Relaxed structures: P63/mmc Cr2AlC(0001) on P63/mmc Co(0001)

3 cells of Cr2AlC(0001) on 4 of Co(0001), with [01-10] along [11-20]; the film is strained by +0.8% and +0.8% in the plane and −0.8% along its normal. The learned potential PET-MAD placed the film on the substrate, for up to three pairs of terminations. DFT then relaxed up to 6 Å on each side of the interface, with the rest of the substrate held and the rest of the film rigid, and the same atoms of each slab alone.

The interface (6 Al, 6 C, 24 Co and 12 Cr atoms), relaxed in r2SCAN+rVV10:
48
Lattice="4.9325 0 0 -2.4663 4.2717 0 0 0 35.84" pbc="T T F"
Co 0 1.424 6.601
Co 2.466 1.424 6.601
Co -1.233 3.56 6.601
Co 1.233 3.56 6.601
Co 1.233 0.712 8.602
Co 3.699 0.712 8.602
Co 0 2.848 8.602
Co 2.466 2.848 8.602
Co 0 1.424 10.604
Co 2.466 1.424 10.604
Co -1.233 3.56 10.604
Co 1.233 3.56 10.604
Co 1.237 0.7 12.562
Co 3.705 0.713 12.57
Co 0.001 2.845 12.566
Co 2.463 2.845 12.574
Co 0.024 1.427 14.617
Co 2.444 1.416 14.625
Co -1.269 3.529 14.647
Co 1.202 3.58 14.63
Co 1.257 0.627 16.618
Co 3.734 0.789 16.566
Co -0.038 2.848 16.627
Co 2.353 2.827 16.606
Cr 3.287 0.141 18.738
Cr 0.859 1.698 18.747
Cr -1.597 3.1 18.754
C 0.023 0.253 19.775
C 2.503 1.632 19.774
C -0.005 3.069 19.862
Cr 1.648 0.248 20.883
Cr -0.816 1.649 20.87
Cr 1.669 3.086 20.94
Al 3.287 0.249 23
Al 0.826 1.646 23.001
Al -1.618 3.079 23.003
Cr 1.65 0.232 25.087
Cr -0.816 1.656 25.087
Cr 1.65 3.08 25.087
C 0.005 0.233 26.16
C 2.471 1.657 26.16
C 0.005 3.08 26.16
Cr 3.294 0.232 27.208
Cr 0.827 1.656 27.208
Cr -1.639 3.08 27.208
Al 1.656 0.237 29.375
Al -0.81 1.661 29.375
Al 1.656 3.085 29.375

The strained slab of P63/mmc Cr2AlC(0001) alone (6 Al, 6 C and 12 Cr atoms), relaxed in r2SCAN+rVV10:
24
Lattice="4.9325 0 0 -2.4663 4.2717 0 0 0 24" pbc="T T F"
Cr 3.271 0.207 6.76
Cr 0.805 1.631 6.76
Cr -1.661 3.055 6.76
C -0.016 0.21 7.755
C 2.45 1.634 7.755
C -0.016 3.058 7.755
Cr 1.63 0.213 8.837
Cr -0.836 1.637 8.837
Cr 1.63 3.061 8.837
Al 3.272 0.209 10.914
Al 0.805 1.633 10.914
Al -1.661 3.057 10.914
Cr 1.627 0.209 12.988
Cr -0.839 1.633 12.988
Cr 1.627 3.057 12.988
C -0.018 0.21 14.061
C 2.448 1.633 14.061
C -0.018 3.057 14.061
Cr 3.27 0.209 15.109
Cr 0.804 1.633 15.109
Cr -1.662 3.057 15.109
Al 1.632 0.214 17.275
Al -0.834 1.638 17.275
Al 1.632 3.062 17.275

The interface (6 Al, 6 C, 24 Co and 12 Cr atoms), relaxed in r2SCAN+rVV10:
48
Lattice="4.9325 0 0 -2.4663 4.2717 0 0 0 35.84" pbc="T T F"
Co 0 1.424 6.669
Co 2.466 1.424 6.669
Co -1.233 3.56 6.669
Co 1.233 3.56 6.669
Co 1.233 0.712 8.67
Co 3.699 0.712 8.67
Co 0 2.848 8.67
Co 2.466 2.848 8.67
Co 0 1.424 10.671
Co 2.466 1.424 10.671
Co -1.233 3.56 10.671
Co 1.233 3.56 10.671
Co 1.236 0.702 12.633
Co 3.698 0.714 12.631
Co 0.013 2.847 12.632
Co 2.472 2.844 12.63
Co -0.009 1.426 14.679
Co 2.424 1.426 14.704
Co -1.218 3.524 14.697
Co 1.258 3.593 14.699
Co 1.167 0.623 16.637
Co 0.111 2.843 16.637
Co 3.653 0.797 16.66
Co 2.477 2.835 16.733
Al 1.731 1.395 18.793
Al -0.836 2.77 18.792
Al 1.704 4.155 18.789
Cr 0.046 1.352 20.872
Cr 2.512 2.777 20.898
Cr 0.045 4.2 20.882
C 3.34 1.351 21.947
C 0.865 2.785 21.945
C -1.597 4.195 21.945
Cr -0.775 2.777 23.04
Cr 1.693 4.202 23.039
Cr 1.69 1.353 23.073
Al 0.046 1.353 25.149
Al 2.512 2.777 25.149
Al 0.046 4.201 25.149
Cr 1.691 1.358 27.242
Cr -0.775 2.782 27.242
Cr 1.691 4.206 27.242
C 3.333 1.357 28.327
C 0.866 2.781 28.327
C -1.6 4.205 28.327
Cr 0.044 1.355 29.321
Cr 2.511 2.779 29.321
Cr 0.044 4.203 29.321

The strained slab of P63/mmc Cr2AlC(0001) alone (6 Al, 6 C and 12 Cr atoms), relaxed in r2SCAN+rVV10:
24
Lattice="4.9325 0 0 -2.4663 4.2717 0 0 0 24" pbc="T T F"
Al 1.694 1.345 6.848
Al -0.772 2.769 6.848
Al 1.694 4.193 6.848
Cr 0.049 1.344 8.915
Cr 2.515 2.768 8.915
Cr 0.049 4.192 8.915
C 3.337 1.345 9.975
C 0.871 2.769 9.975
C -1.595 4.193 9.975
Cr 1.693 1.345 11.034
Cr -0.773 2.769 11.034
Cr 1.693 4.193 11.034
Al 0.049 1.344 13.105
Al 2.515 2.768 13.105
Al 0.049 4.192 13.105
Cr 1.694 1.349 15.198
Cr -0.772 2.773 15.198
Cr 1.694 4.197 15.198
C 3.336 1.348 16.284
C 0.869 2.772 16.284
C -1.597 4.196 16.284
Cr 0.048 1.346 17.277
Cr 2.514 2.77 17.277
Cr 0.048 4.194 17.277
